Relaxed structures from a DFT study of the MnP-type NiSi(010) / 7 O atoms per nm² / MnP-type NiSi(010) junction

They can include metastable forms and reference structures, such as a clean host or a free molecule. Learned potentials proposed many of the starting structures, and made any amorphous part.

The stack (Ni56O4Si56), relaxed in r2SCAN under constraints:
116
Lattice="7.5598 0 0 0.6486 7.5319 0 0 0 37" pbc="T T F"
Si 1.579 0.156 6.5
Si 6.043 0.783 6.5
Ni 2.607 2.285 6.5
Ni 0.377 3.708 6.5
Si 5.684 3.922 6.5
Si 2.587 4.549 6.5
Ni 6.711 6.051 6.5
Ni 4.482 7.474 6.5
Ni 0 0 8.172
Si 4.124 1.502 8.172
Si 1.027 2.13 8.172
Ni 6.333 2.343 8.172
Ni 4.104 3.766 8.172
Si 0.668 5.268 8.172
Si 5.132 5.896 8.172
Ni 2.878 6.109 8.172
Si 1.579 0.156 9.844
Si 6.043 0.783 9.844
Ni 2.607 2.285 9.844
Ni 0.377 3.708 9.844
Si 5.684 3.922 9.844
Si 2.587 4.549 9.844
Ni 6.711 6.051 9.844
Ni 4.482 7.474 9.844
Ni 7.555 0 11.507
Si 4.117 1.501 11.516
Si 1.026 2.134 11.514
Ni 6.331 2.347 11.507
Ni 4.099 3.766 11.507
Si 0.661 5.267 11.516
Si 5.13 5.9 11.514
Ni 2.875 6.113 11.507
Si 1.588 0.18 13.153
Si 6.013 0.772 13.152
Ni 2.597 2.27 13.188
Ni 0.389 3.711 13.188
Si 5.692 3.946 13.153
Si 2.558 4.538 13.152
Ni 6.701 6.036 13.188
Ni 4.493 7.477 13.188
Ni 7.545 0.009 14.764
Ni 6.318 2.353 14.764
Ni 4.09 3.775 14.764
Ni 2.862 6.118 14.765
Si 4.125 1.521 14.908
Si 1 2.124 14.908
Si 0.669 5.287 14.908
Si 5.104 5.89 14.908
Si 1.657 0.149 16.4
Si 6.033 0.698 16.397
Si 5.76 3.915 16.4
Si 2.577 4.465 16.397
Ni 2.602 2.202 16.495
Ni 0.451 3.696 16.498
Ni 6.707 5.968 16.495
Ni 4.556 7.463 16.499
O 6.635 1.494 17.678
O 4.907 3.377 17.673
O 3.18 5.259 17.679
O 1.45 7.143 17.672
Ni 3.115 0.794 18.857
Ni 1.809 3.066 18.851
Ni 7.22 4.56 18.857
Ni 5.914 6.832 18.852
Si 7.242 2.299 18.951
Si 4.062 2.846 18.954
Si 3.787 6.065 18.951
Si 0.607 6.612 18.954
Si 4.718 0.872 20.445
Si 1.592 1.476 20.442
Si 1.263 4.638 20.445
Si 5.697 5.242 20.442
Ni 6.96 0.645 20.587
Ni 5.732 2.988 20.586
Ni 3.504 4.41 20.587
Ni 2.277 6.754 20.586
Ni 3.12 0.726 22.163
Si 7.264 2.225 22.2
Si 4.13 2.817 22.198
Ni 1.874 3.051 22.164
Ni 7.225 4.492 22.163
Si 3.809 5.991 22.2
Si 0.674 6.583 22.198
Ni 5.978 6.817 22.163
Ni 6.947 0.649 23.844
Si 4.691 0.862 23.837
Si 1.601 1.495 23.836
Ni 5.723 2.996 23.845
Ni 3.491 4.415 23.844
Si 1.236 4.628 23.837
Si 5.705 5.261 23.835
Ni 2.267 6.762 23.845
Ni 3.111 0.711 25.507
Si 7.234 2.213 25.507
Si 4.138 2.841 25.507
Ni 1.884 3.054 25.507
Ni 7.215 4.477 25.507
Si 3.779 5.979 25.507
Si 0.683 6.607 25.507
Ni 5.989 6.82 25.507
Ni 6.944 0.653 27.179
Si 4.69 0.867 27.179
Si 1.594 1.494 27.179
Ni 5.717 2.996 27.179
Ni 3.488 4.419 27.179
Si 1.235 4.633 27.179
Si 5.698 5.26 27.179
Ni 2.262 6.762 27.179
Ni 3.111 0.711 28.851
Si 7.234 2.213 28.851
Si 4.138 2.841 28.851
Ni 1.884 3.054 28.851
Ni 7.215 4.477 28.851
Si 3.779 5.979 28.851
Si 0.683 6.607 28.851
Ni 5.989 6.82 28.851

The stack (Ni56O4Si56), relaxed in r2SCAN under constraints:
116
Lattice="7.5598 0 0 0.6486 7.5319 0 0 0 37" pbc="T T F"
Si 1.579 0.156 6.5
Si 6.043 0.783 6.5
Ni 2.607 2.285 6.5
Ni 0.377 3.708 6.5
Si 5.684 3.922 6.5
Si 2.587 4.549 6.5
Ni 6.711 6.051 6.5
Ni 4.482 7.474 6.5
Ni 0 0 8.172
Si 4.124 1.502 8.172
Si 1.027 2.13 8.172
Ni 6.333 2.343 8.172
Ni 4.104 3.766 8.172
Si 0.668 5.268 8.172
Si 5.132 5.896 8.172
Ni 2.878 6.109 8.172
Si 1.579 0.156 9.844
Si 6.043 0.783 9.844
Ni 2.607 2.285 9.844
Ni 0.377 3.708 9.844
Si 5.684 3.922 9.844
Si 2.587 4.549 9.844
Ni 6.711 6.051 9.844
Ni 4.482 7.474 9.844
Ni 7.557 0.001 11.508
Si 4.12 1.501 11.516
Si 1.028 2.134 11.515
Ni 6.333 2.347 11.507
Ni 4.101 3.767 11.508
Si 0.665 5.267 11.516
Si 5.132 5.9 11.515
Ni 2.877 6.113 11.507
Si 1.589 0.176 13.157
Si 6.021 0.775 13.156
Ni 2.601 2.274 13.189
Ni 0.39 3.711 13.19
Si 5.694 3.942 13.157
Si 2.566 4.541 13.156
Ni 6.706 6.04 13.189
Ni 4.494 7.477 13.19
Ni 6.337 2.344 14.791
Ni 4.103 3.761 14.791
Ni 2.881 6.109 14.791
Ni 0.648 7.527 14.791
Si 4.1 1.524 14.917
Si 1.007 2.154 14.918
Si 0.645 5.29 14.918
Si 5.112 5.919 14.918
Si 1.673 0.181 16.332
Si 6.008 0.691 16.33
Si 5.777 3.947 16.332
Si 2.553 4.457 16.33
Ni 2.597 2.23 16.527
Ni 0.432 3.711 16.525
Ni 6.702 5.996 16.527
Ni 4.536 7.477 16.524
O 6.705 1.206 17.816
O 5.202 3.295 17.816
O 3.249 4.972 17.816
O 1.747 7.061 17.816
Si 6.698 2.745 18.732
Si 3.667 3.429 18.727
Si 3.242 6.511 18.733
Si 7.771 7.195 18.727
Ni 3.604 1.084 18.839
Ni 1.48 2.604 18.836
Ni 7.708 4.851 18.84
Ni 5.584 6.37 18.836
Si 5.119 0.396 20.456
Si 2.033 1.036 20.456
Ni 7.344 1.215 20.54
Ni 5.132 2.653 20.54
Si 1.664 4.162 20.456
Si 6.137 4.802 20.457
Ni 3.889 4.981 20.54
Ni 1.676 6.419 20.54
Ni 3.617 1.161 22.159
Ni 1.402 2.597 22.16
Si 6.71 2.823 22.164
Si 3.585 3.425 22.164
Ni 7.721 4.927 22.159
Ni 5.506 6.363 22.16
Si 3.254 6.589 22.164
Si 7.689 7.191 22.164
Si 5.14 0.388 23.825
Si 2.041 1.014 23.824
Ni 7.348 1.229 23.825
Ni 5.12 2.651 23.824
Si 1.684 4.154 23.825
Si 6.145 4.78 23.824
Ni 3.892 4.994 23.825
Ni 1.664 6.417 23.824
Ni 3.624 1.168 25.491
Ni 1.394 2.59 25.491
Si 6.701 2.804 25.491
Si 3.604 3.431 25.491
Ni 7.728 4.934 25.491
Ni 5.499 6.356 25.491
Si 3.245 6.57 25.491
Si 7.709 7.197 25.491
Si 5.141 0.385 27.163
Si 2.044 1.012 27.163
Ni 7.35 1.225 27.163
Ni 5.121 2.648 27.163
Si 1.685 4.151 27.163
Si 6.149 4.778 27.163
Ni 3.895 4.991 27.163
Ni 1.666 6.414 27.163
Ni 3.624 1.168 28.835
Ni 1.394 2.59 28.835
Si 6.701 2.804 28.835
Si 3.604 3.431 28.835
Ni 7.728 4.934 28.835
Ni 5.499 6.356 28.835
Si 3.245 6.57 28.835
Si 7.709 7.197 28.835

The stack (Ni56O4Si56), relaxed in r2SCAN under constraints:
116
Lattice="7.5598 0 0 0.6486 7.5319 0 0 0 37" pbc="T T F"
Si 1.579 0.156 6.5
Si 6.043 0.783 6.5
Ni 2.607 2.285 6.5
Ni 0.377 3.708 6.5
Si 5.684 3.922 6.5
Si 2.587 4.549 6.5
Ni 6.711 6.051 6.5
Ni 4.482 7.474 6.5
Ni 0 0 8.172
Si 4.124 1.502 8.172
Si 1.027 2.13 8.172
Ni 6.333 2.343 8.172
Ni 4.104 3.766 8.172
Si 0.668 5.268 8.172
Si 5.132 5.896 8.172
Ni 2.878 6.109 8.172
Si 1.579 0.156 9.844
Si 6.043 0.783 9.844
Ni 2.607 2.285 9.844
Ni 0.377 3.708 9.844
Si 5.684 3.922 9.844
Si 2.587 4.549 9.844
Ni 6.711 6.051 9.844
Ni 4.482 7.474 9.844
Ni 7.558 0.003 11.51
Si 4.123 1.506 11.511
Si 1.024 2.131 11.51
Ni 6.331 2.346 11.509
Ni 4.102 3.769 11.51
Si 0.667 5.272 11.511
Si 5.128 5.897 11.51
Ni 2.875 6.112 11.509
Si 1.589 0.174 13.171
Si 6.023 0.777 13.171
Ni 2.6 2.279 13.176
Ni 0.385 3.714 13.175
Si 5.693 3.94 13.171
Si 2.568 4.542 13.171
Ni 6.704 6.045 13.176
Ni 4.489 7.48 13.175
Ni 0.011 0.005 14.794
Ni 6.327 2.333 14.796
Ni 4.115 3.771 14.794
Ni 2.872 6.099 14.795
Si 4.101 1.514 14.879
Si 1.015 2.153 14.878
Si 0.646 5.28 14.879
Si 5.12 5.918 14.878
Ni 2.585 2.201 16.496
Ni 0.461 3.72 16.498
Ni 6.69 5.968 16.495
Ni 4.565 7.485 16.498
Si 1.575 0.093 16.608
Si 6.1 0.781 16.603
Si 5.68 3.86 16.608
Si 2.645 4.547 16.603
O 0.072 0.642 17.518
O 5.678 2.318 17.519
O 4.177 4.408 17.518
O 2.224 6.084 17.519
Ni 2.86 1.056 18.805
Ni 1.57 3.341 18.81
Ni 6.964 4.822 18.804
Ni 5.674 7.106 18.809
Si 0.645 1.292 19.003
Si 4.981 1.801 19.004
Si 4.749 5.058 19.003
Si 1.525 5.568 19.003
Si 3.073 2.633 20.416
Si 7.539 3.265 20.415
Si 7.177 6.399 20.416
Si 4.083 7.031 20.416
Ni 6.531 1.106 20.544
Ni 5.309 3.454 20.543
Ni 3.076 4.872 20.544
Ni 1.854 7.22 20.543
Ni 2.818 1.056 22.145
Ni 1.574 3.384 22.144
Ni 6.922 4.821 22.145
Ni 5.678 7.15 22.145
Si 0.562 1.286 22.177
Si 4.993 1.886 22.178
Si 4.666 5.052 22.177
Si 1.537 5.652 22.178
Ni 6.529 1.111 23.826
Si 3.092 2.612 23.818
Si 7.56 3.244 23.819
Ni 5.305 3.458 23.827
Ni 3.073 4.877 23.826
Si 7.197 6.378 23.818
Si 4.104 7.01 23.819
Ni 1.849 7.224 23.827
Ni 2.805 1.053 25.49
Si 0.551 1.266 25.49
Si 5.015 1.893 25.49
Ni 1.578 3.396 25.49
Ni 6.909 4.819 25.49
Si 4.655 5.032 25.49
Si 1.559 5.659 25.49
Ni 5.683 7.162 25.49
Ni 6.532 1.111 27.162
Si 3.095 2.613 27.162
Si 7.559 3.24 27.162
Ni 5.305 3.454 27.162
Ni 3.076 4.877 27.162
Si 7.2 6.379 27.162
Si 4.103 7.006 27.162
Ni 1.85 7.22 27.162
Ni 2.805 1.053 28.834
Si 0.551 1.266 28.834
Si 5.015 1.893 28.834
Ni 1.578 3.396 28.834
Ni 6.909 4.819 28.834
Si 4.655 5.032 28.834
Si 1.559 5.659 28.834
Ni 5.683 7.162 28.834

The stack (Ni56O4Si56), relaxed in r2SCAN under constraints:
116
Lattice="7.5598 0 0 0.6486 7.5319 0 0 0 37" pbc="T T F"
Si 1.579 0.156 6.5
Si 6.043 0.783 6.5
Ni 2.607 2.285 6.5
Ni 0.377 3.708 6.5
Si 5.684 3.922 6.5
Si 2.587 4.549 6.5
Ni 6.711 6.051 6.5
Ni 4.482 7.474 6.5
Ni 0 0 8.172
Si 4.124 1.502 8.172
Si 1.027 2.13 8.172
Ni 6.333 2.343 8.172
Ni 4.104 3.766 8.172
Si 0.668 5.268 8.172
Si 5.132 5.896 8.172
Ni 2.878 6.109 8.172
Si 1.579 0.156 9.844
Si 6.043 0.783 9.844
Ni 2.607 2.285 9.844
Ni 0.377 3.708 9.844
Si 5.684 3.922 9.844
Si 2.587 4.549 9.844
Ni 6.711 6.051 9.844
Ni 4.482 7.474 9.844
Si 4.12 1.507 11.51
Si 1.032 2.126 11.516
Ni 6.333 2.341 11.513
Ni 4.102 3.771 11.501
Si 0.66 5.275 11.52
Si 5.138 5.902 11.524
Ni 2.875 6.116 11.504
Ni 8.206 7.53 11.514
Si 1.579 0.176 13.182
Si 6.027 0.757 13.16
Ni 2.604 2.283 13.181
Ni 0.4 3.705 13.172
Si 5.693 3.924 13.153
Si 2.588 4.561 13.172
Ni 6.698 6.034 13.229
Ni 4.475 7.483 13.173
Ni 6.354 2.328 14.769
Ni 4.094 3.724 14.79
Ni 0.035 0.013 14.86
Si 4.06 1.498 14.924
Si 1.027 2.132 14.92
Si 0.725 5.267 14.852
Si 5.019 5.913 14.854
Ni 2.844 6.145 14.881
Si 6.002 0.688 16.323
Si 5.793 3.948 16.27
Ni 6.695 5.995 16.268
Si 2.67 4.43 16.414
Ni 2.525 2.161 16.553
Ni 0.496 3.822 16.615
Ni 4.462 7.497 16.575
Si 1.553 0.029 16.696
O 6.638 1.206 17.782
O 3.514 4.976 17.842
O 5.38 3.41 17.862
O 1.567 6.741 18.099
Si 7.82 5.629 18.193
Si 6.971 2.719 18.386
Ni 6.116 7.19 18.479
Si 4.025 6.476 18.686
Ni 3.682 1.336 18.831
Ni 1.742 2.891 18.804
Si 3.939 3.622 18.907
Ni 7.579 4.122 20.002
Si 6.231 5.8 20.213
Ni 2.113 6.829 20.437
Si 5.409 0.777 20.478
Si 2.242 1.441 20.503
Ni 7.572 1.724 20.61
Ni 5.385 3.02 20.648
Si 2.077 4.474 20.604
Ni 4.136 5.252 20.633
Si 7.372 0.046 22.086
Ni 3.866 1.498 22.175
Si 6.992 3.261 22.23
Ni 0.474 5.349 22.16
Ni 5.754 6.756 22.237
Si 3.499 6.921 22.185
Ni 1.673 2.942 22.283
Si 3.853 3.753 22.275
Ni 7.611 1.601 23.828
Si 6.442 5.177 23.832
Si 5.423 0.773 23.865
Si 2.312 1.359 23.871
Ni 5.396 3.032 23.858
Si 1.939 4.56 23.874
Ni 4.167 5.374 23.882
Ni 1.922 6.806 23.862
Si 7.328 0.045 25.528
Ni 3.891 1.547 25.528
Ni 1.662 2.97 25.528
Si 6.968 3.184 25.528
Si 3.872 3.811 25.528
Ni 7.995 5.313 25.528
Ni 5.766 6.736 25.528
Si 3.513 6.95 25.528
Si 5.408 0.765 27.2
Si 2.312 1.392 27.2
Ni 7.618 1.605 27.2
Ni 5.389 3.028 27.2
Si 1.953 4.531 27.2
Si 6.416 5.158 27.2
Ni 4.163 5.371 27.2
Ni 1.933 6.794 27.2
Si 7.328 0.045 28.872
Ni 3.891 1.547 28.872
Ni 1.662 2.97 28.872
Si 6.968 3.184 28.872
Si 3.872 3.811 28.872
Ni 7.995 5.313 28.872
Ni 5.766 6.736 28.872
Si 3.513 6.95 28.872

The stack (Ni57O4Si57), relaxed in r2SCAN under constraints:
118
Lattice="7.5598 0 0 0.6486 7.5319 0 0 0 37" pbc="T T F"
Si 1.579 0.156 6.5
Si 6.043 0.783 6.5
Ni 2.607 2.285 6.5
Ni 0.377 3.708 6.5
Si 5.684 3.922 6.5
Si 2.587 4.549 6.5
Ni 6.711 6.051 6.5
Ni 4.482 7.474 6.5
Ni 0 0 8.172
Si 4.124 1.502 8.172
Si 1.027 2.13 8.172
Ni 6.333 2.343 8.172
Ni 4.104 3.766 8.172
Si 0.668 5.268 8.172
Si 5.132 5.896 8.172
Ni 2.878 6.109 8.172
Si 1.579 0.156 9.844
Si 6.043 0.783 9.844
Ni 2.607 2.285 9.844
Ni 0.377 3.708 9.844
Si 5.684 3.922 9.844
Si 2.587 4.549 9.844
Ni 6.711 6.051 9.844
Ni 4.482 7.474 9.844
Ni 7.557 0.007 11.515
Si 4.121 1.508 11.513
Si 1.036 2.129 11.513
Ni 6.332 2.343 11.498
Ni 4.1 3.768 11.498
Si 0.659 5.28 11.515
Si 5.136 5.895 11.523
Ni 2.876 6.115 11.498
Ni 0.382 3.698 13.148
Si 1.581 0.181 13.179
Si 6.04 0.794 13.187
Ni 2.604 2.282 13.2
Si 5.683 3.896 13.173
Si 2.599 4.548 13.169
Ni 6.697 6.048 13.212
Ni 4.48 7.483 13.169
Ni 0.016 0.046 14.843
Ni 4.099 3.723 14.842
Si 0.741 5.302 14.76
Si 5.017 5.826 14.788
Ni 2.84 6.13 14.849
Si 4.162 1.498 14.865
Si 0.993 2.16 14.893
Ni 6.337 2.345 14.884
Ni 6.703 5.999 16.169
Ni 4.52 7.423 16.331
Ni 2.629 2.222 16.372
Ni 0.489 3.854 16.435
Si 5.746 3.932 16.445
Si 1.62 0.134 16.51
Si 6.007 0.672 16.475
Si 2.689 4.476 16.474
O 6.543 1.236 17.971
Ni 0.902 1.928 17.969
O 5.276 3.551 17.97
O 3.207 4.946 17.971
Si 7.882 5.621 17.971
O 1.628 6.849 17.971
Si 1.619 0.131 19.434
Si 6.005 0.669 19.466
Ni 0.487 3.852 19.505
Si 5.744 3.929 19.496
Si 2.687 4.474 19.467
Ni 2.627 2.219 19.569
Ni 4.519 7.42 19.609
Ni 6.701 5.996 19.772
Si 0.99 2.157 21.047
Ni 0.013 0.043 21.098
Si 4.159 1.494 21.076
Ni 6.334 2.342 21.058
Ni 4.097 3.719 21.098
Ni 2.838 6.126 21.093
Si 0.738 5.299 21.182
Si 5.015 5.822 21.152
Ni 2.601 2.277 22.74
Ni 6.693 6.043 22.729
Si 1.577 0.177 22.763
Si 6.036 0.79 22.753
Ni 0.378 3.693 22.793
Si 5.679 3.892 22.768
Si 2.595 4.543 22.772
Ni 4.477 7.478 22.772
Ni 7.552 0.002 24.425
Si 4.116 1.503 24.428
Si 1.031 2.124 24.427
Ni 6.327 2.338 24.443
Ni 4.095 3.763 24.442
Si 0.655 5.275 24.426
Si 5.131 5.89 24.418
Ni 2.871 6.11 24.443
Si 1.574 0.15 26.097
Si 6.038 0.777 26.097
Ni 2.601 2.28 26.097
Ni 0.372 3.703 26.097
Si 5.678 3.916 26.097
Si 2.582 4.543 26.097
Ni 6.705 6.046 26.097
Ni 4.476 7.469 26.097
Si 4.118 1.497 27.769
Si 1.022 2.124 27.769
Ni 6.328 2.337 27.769
Ni 4.099 3.76 27.769
Si 0.662 5.263 27.769
Si 5.126 5.89 27.769
Ni 2.872 6.103 27.769
Ni 8.203 7.526 27.769
Si 1.574 0.15 29.441
Si 6.038 0.777 29.441
Ni 2.601 2.28 29.441
Ni 0.372 3.703 29.441
Si 5.678 3.916 29.441
Si 2.582 4.543 29.441
Ni 6.705 6.046 29.441
Ni 4.476 7.469 29.441

The stack (Ni56O4Si56), relaxed in r2SCAN under constraints:
116
Lattice="7.5598 0 0 0.6486 7.5319 0 0 0 37" pbc="T T F"
Si 1.579 0.156 6.5
Si 6.043 0.783 6.5
Ni 2.607 2.285 6.5
Ni 0.377 3.708 6.5
Si 5.684 3.922 6.5
Si 2.587 4.549 6.5
Ni 6.711 6.051 6.5
Ni 4.482 7.474 6.5
Ni 0 0 8.172
Si 4.124 1.502 8.172
Si 1.027 2.13 8.172
Ni 6.333 2.343 8.172
Ni 4.104 3.766 8.172
Si 0.668 5.268 8.172
Si 5.132 5.896 8.172
Ni 2.878 6.109 8.172
Si 1.579 0.156 9.844
Si 6.043 0.783 9.844
Ni 2.607 2.285 9.844
Ni 0.377 3.708 9.844
Si 5.684 3.922 9.844
Si 2.587 4.549 9.844
Ni 6.711 6.051 9.844
Ni 4.482 7.474 9.844
Ni 7.551 0.003 11.517
Si 4.128 1.504 11.507
Si 1.018 2.134 11.505
Ni 6.328 2.347 11.51
Ni 4.105 3.771 11.507
Si 0.663 5.268 11.517
Si 5.14 5.896 11.517
Ni 2.876 6.111 11.514
Si 1.583 0.18 13.158
Si 6.014 0.779 13.189
Ni 2.607 2.282 13.155
Ni 0.391 3.713 13.201
Si 5.693 3.933 13.164
Si 2.568 4.546 13.169
Ni 6.715 6.04 13.199
Ni 4.482 7.475 13.169
Ni 7.554 0.038 14.785
Ni 6.32 2.349 14.827
Ni 4.096 3.766 14.804
Si 5.107 5.859 14.846
Ni 2.854 6.117 14.793
Si 4.091 1.515 14.861
Si 1.048 2.151 14.867
Si 0.662 5.273 14.944
Si 1.61 0.135 16.446
Ni 4.474 7.434 16.421
Ni 2.593 2.174 16.519
Si 5.751 3.895 16.453
Si 2.598 4.438 16.479
Ni 6.645 5.923 16.485
Ni 0.456 3.643 16.562
Si 6.723 1.286 16.74
O 5.548 0.203 17.219
O 3.39 5.337 17.613
O 1.342 6.979 17.637
O 4.977 3.104 17.666
Si 7.366 2.238 18.849
Ni 1.903 3.034 18.882
Ni 7.305 4.502 18.942
Ni 3.144 0.733 18.989
Si 4.112 2.782 19.014
Si 3.84 6.006 19.039
Ni 5.983 6.808 18.976
Si 0.699 6.537 19.078
Si 4.784 0.864 20.52
Si 1.634 1.47 20.5
Si 1.348 4.569 20.506
Si 5.785 5.202 20.505
Ni 7.028 0.639 20.561
Ni 5.818 2.949 20.61
Ni 3.588 4.371 20.62
Ni 2.348 6.733 20.641
Ni 3.195 0.702 22.218
Si 7.337 2.184 22.233
Si 4.225 2.792 22.245
Ni 1.963 3.027 22.229
Ni 7.307 4.46 22.215
Si 3.892 5.96 22.24
Si 0.743 6.579 22.235
Ni 6.061 6.797 22.219
Ni 7.029 0.624 23.906
Si 4.775 0.84 23.887
Si 1.677 1.47 23.89
Ni 5.809 2.971 23.896
Ni 3.578 4.394 23.895
Si 1.318 4.608 23.885
Si 5.791 5.237 23.886
Ni 2.348 6.737 23.886
Ni 3.197 0.689 25.559
Si 7.32 2.191 25.559
Si 4.224 2.819 25.559
Ni 1.971 3.032 25.559
Ni 7.301 4.455 25.559
Si 3.865 5.957 25.559
Si 0.769 6.585 25.559
Ni 6.075 6.798 25.559
Ni 7.03 0.631 27.231
Si 4.776 0.845 27.231
Si 1.68 1.472 27.231
Ni 5.804 2.974 27.231
Ni 3.574 4.397 27.231
Si 1.321 4.61 27.231
Si 5.784 5.238 27.231
Ni 2.348 6.74 27.231
Ni 3.197 0.689 28.903
Si 7.32 2.191 28.903
Si 4.224 2.819 28.903
Ni 1.971 3.032 28.903
Ni 7.301 4.455 28.903
Si 3.865 5.957 28.903
Si 0.769 6.585 28.903
Ni 6.075 6.798 28.903

The stack (Ni55O4Si55), relaxed in r2SCAN under constraints:
114
Lattice="7.5598 0 0 0.6486 7.5319 0 0 0 37" pbc="T T F"
Si 1.579 0.156 6.5
Si 6.043 0.783 6.5
Ni 2.607 2.285 6.5
Ni 0.377 3.708 6.5
Si 5.684 3.922 6.5
Si 2.587 4.549 6.5
Ni 6.711 6.051 6.5
Ni 4.482 7.474 6.5
Ni 0 0 8.172
Si 4.124 1.502 8.172
Si 1.027 2.13 8.172
Ni 6.333 2.343 8.172
Ni 4.104 3.766 8.172
Si 0.668 5.268 8.172
Si 5.132 5.896 8.172
Ni 2.878 6.109 8.172
Si 1.579 0.156 9.844
Si 6.043 0.783 9.844
Ni 2.607 2.285 9.844
Ni 0.377 3.708 9.844
Si 5.684 3.922 9.844
Si 2.587 4.549 9.844
Ni 6.711 6.051 9.844
Ni 4.482 7.474 9.844
Si 4.11 1.478 11.538
Si 1.005 2.147 11.514
Ni 6.322 2.349 11.519
Ni 4.098 3.766 11.503
Si 0.668 5.246 11.528
Si 5.118 5.909 11.512
Ni 2.877 6.112 11.5
Ni 0.652 7.522 11.5
Si 1.628 0.172 13.142
Si 6.021 0.751 13.121
Ni 2.591 2.274 13.134
Ni 6.713 6.033 13.145
Ni 0.383 3.734 13.246
Si 5.674 3.954 13.175
Si 2.546 4.546 13.155
Ni 4.518 7.454 13.27
Ni 0.02 0.015 14.718
Ni 6.342 2.334 14.657
Ni 4.03 3.793 14.737
Ni 2.853 6.069 14.816
Si 4.127 1.616 14.883
Si 1.033 2.124 14.888
Si 5.166 5.748 14.928
Si 0.51 5.359 14.991
Si 5.973 0.638 16.188
Ni 4.499 7.42 16.277
Si 1.636 0.129 16.38
Ni 0.462 3.727 16.424
Si 2.611 4.486 16.43
Ni 2.611 2.24 16.568
Ni 6.472 5.833 16.808
O 6.55 1.123 17.646
O 1.628 7.063 17.821
O 3.51 4.912 17.87
Si 6.723 3.963 18.207
Si 4.581 6.269 18.217
Si 3.614 3.132 18.507
O 5.299 3.103 18.474
Si 7.72 7.382 18.534
Ni 2.706 0.705 18.662
Ni 1.276 2.92 18.689
Ni 6.437 5.852 19.495
Si 4.142 0.492 20.324
Si 1.016 1.353 20.347
Si 0.589 4.335 20.309
Ni 1.566 6.498 20.532
Ni 6.402 0.42 20.627
Ni 5.009 2.632 20.557
Ni 2.806 4.015 20.564
Si 4.83 4.898 20.67
Ni 2.465 0.463 22.059
Si 6.623 2.025 22.112
Ni 6.589 4.262 22.055
Si 3.049 5.735 22.094
Si 7.601 6.346 22.143
Ni 5.324 6.572 22.136
Si 3.488 2.521 22.159
Ni 1.227 2.803 22.163
Ni 6.297 0.409 23.751
Si 4.03 0.599 23.769
Si 0.953 1.229 23.782
Ni 5.075 2.735 23.819
Ni 2.842 4.16 23.776
Si 0.575 4.387 23.775
Si 5.054 4.993 23.774
Ni 1.621 6.504 23.808
Ni 2.459 0.454 25.45
Si 6.582 1.957 25.45
Si 3.486 2.584 25.45
Ni 1.232 2.797 25.45
Ni 6.563 4.22 25.45
Si 3.126 5.723 25.45
Si 7.59 6.35 25.45
Ni 5.336 6.563 25.45
Ni 6.292 0.397 27.122
Si 4.038 0.61 27.122
Si 0.942 1.237 27.122
Ni 5.065 2.74 27.122
Ni 2.836 4.162 27.122
Si 0.582 4.376 27.122
Si 5.046 5.003 27.122
Ni 1.61 6.506 27.122
Ni 2.459 0.454 28.794
Si 6.582 1.957 28.794
Si 3.486 2.584 28.794
Ni 1.232 2.797 28.794
Ni 6.563 4.22 28.794
Si 3.126 5.723 28.794
Si 7.59 6.35 28.794
Ni 5.336 6.563 28.794
